Relaxed structures from a DFT study of the aqueous cleavage of the Si-O bond of Si(OH)-O at a corner of the cage Si4O6, whose other corners bear H (a cluster model of SiO2) by OH⁻; 3 further explicit waters

They can include metastable forms and fragments. Learned potentials proposed many of the starting structures.

The reactants' complex (11 H, 11 O and 4 Si atoms, charge -1, singlet), relaxed in B3LYP-D4 in a continuum of water:
26
pbc="F F F"
O -0.783 0.792 -1.486
Si -0.469 -0.523 -0.717
O -1.502 -0.884 0.557
Si -1.277 -2.246 1.452
O 0.287 -2.157 2.007
Si 1.484 -1.949 0.876
O 1.299 -3.217 -0.178
Si -0.187 -3.39 -0.904
O -1.262 -3.498 0.358
O -0.493 -1.938 -1.617
O 1.047 -0.604 0.024
O -0.338 2.611 1.974
O 0.968 2.745 -1.925
O 2.038 2.037 0.53
O -2.203 2.609 -0.134
H -1.01 2.648 1.257
H -2.253 -2.428 2.518
H 2.818 -1.869 1.456
H -0.251 -4.526 -1.812
H 0.506 2.435 1.502
H 0.322 1.988 -1.822
H 1.525 2.504 -2.68
H 1.837 1.085 0.441
H 1.768 2.396 -0.349
H -1.706 1.943 -0.688
H -2.164 3.436 -0.637

The products' complex (11 H, 11 O and 4 Si atoms, charge -1, singlet), relaxed in B3LYP-D4 in a continuum of water:
26
pbc="F F F"
O -0.168 2.657 -0.022
Si -0.058 1.027 -0.138
O 0.679 0.465 1.264
Si 2.128 -0.24 1.514
O 3.121 0.334 0.313
Si 2.585 0.076 -1.236
O 2.445 -1.56 -1.365
Si 2.109 -2.696 -0.206
O 2.012 -1.857 1.22
O 0.74 -3.489 -0.532
O 1.105 0.758 -1.311
O -3.735 1.266 0.237
O -2.546 3.621 0.87
O -1.413 0.274 -0.425
O -1.506 -2.244 -1.024
H -1.016 3.037 0.326
H 2.654 0.017 2.85
H 3.495 0.609 -2.245
H 3.196 -3.674 -0.129
H -4.065 0.756 0.991
H -2.547 3.754 1.83
H -3.08 2.796 0.721
H -2.85 0.843 -0.007
H -0.121 -2.993 -0.723
H -1.46 -1.253 -0.801
H -1.704 -2.284 -1.972

An intermediate (11 H, 11 O and 4 Si atoms, charge -1, singlet), relaxed in B3LYP-D4 in a continuum of water:
26
pbc="F F F"
O 0.128 0.443 -1.714
Si -0.032 -0.484 -0.397
O -1.502 -0.826 0.37
Si -1.691 -2.185 1.266
O -0.342 -2.285 2.236
Si 1.156 -2.317 1.511
O 1.075 -3.586 0.444
Si -0.145 -3.465 -0.69
O -1.546 -3.465 0.219
O -0.023 -1.98 -1.328
O 1.248 -0.954 0.608
O -0.054 1.147 0.753
O 0.304 2.994 -1.719
O 1.999 2.773 0.201
O -1.772 2.957 -0.205
H -0.783 1.79 0.515
H -2.934 -2.218 2.029
H 2.242 -2.458 2.474
H -0.114 -4.568 -1.646
H 0.784 1.688 0.666
H 0.196 1.472 -1.708
H 0.409 3.391 -2.595
H 2.792 2.304 -0.099
H 1.451 2.953 -0.641
H -1.824 3.764 0.328
H -1.02 3.115 -0.876

An intermediate (11 H, 11 O and 4 Si atoms, charge -1, singlet), relaxed in B3LYP-D4 in a continuum of water:
26
pbc="F F F"
O 0.196 -0.209 2.259
Si 0.348 -0.701 0.67
O 1.471 0.771 0.449
Si 2.34 1.109 -0.873
O 3.221 -0.262 -1.23
Si 2.336 -1.664 -1.275
O 1.159 -1.383 -2.418
Si 0.185 -0.048 -2.222
O 1.239 1.228 -2.125
O -0.511 -0.213 -0.749
O 1.554 -1.779 0.155
O -0.83 -1.923 1.032
O -0.35 2.951 1.022
O -2.622 1.384 0.3
O -3.078 -0.755 2.057
H 0.75 0.557 2.461
H 3.193 2.292 -0.792
H 3.152 -2.831 -1.594
H -0.778 0.103 -3.307
H -1.072 -2.45 0.258
H 0.322 2.262 0.848
H -1.2 2.493 0.847
H -1.993 0.874 -0.248
H -2.898 0.724 0.978
H -2.291 -1.247 1.704
H -3.845 -1.284 1.792
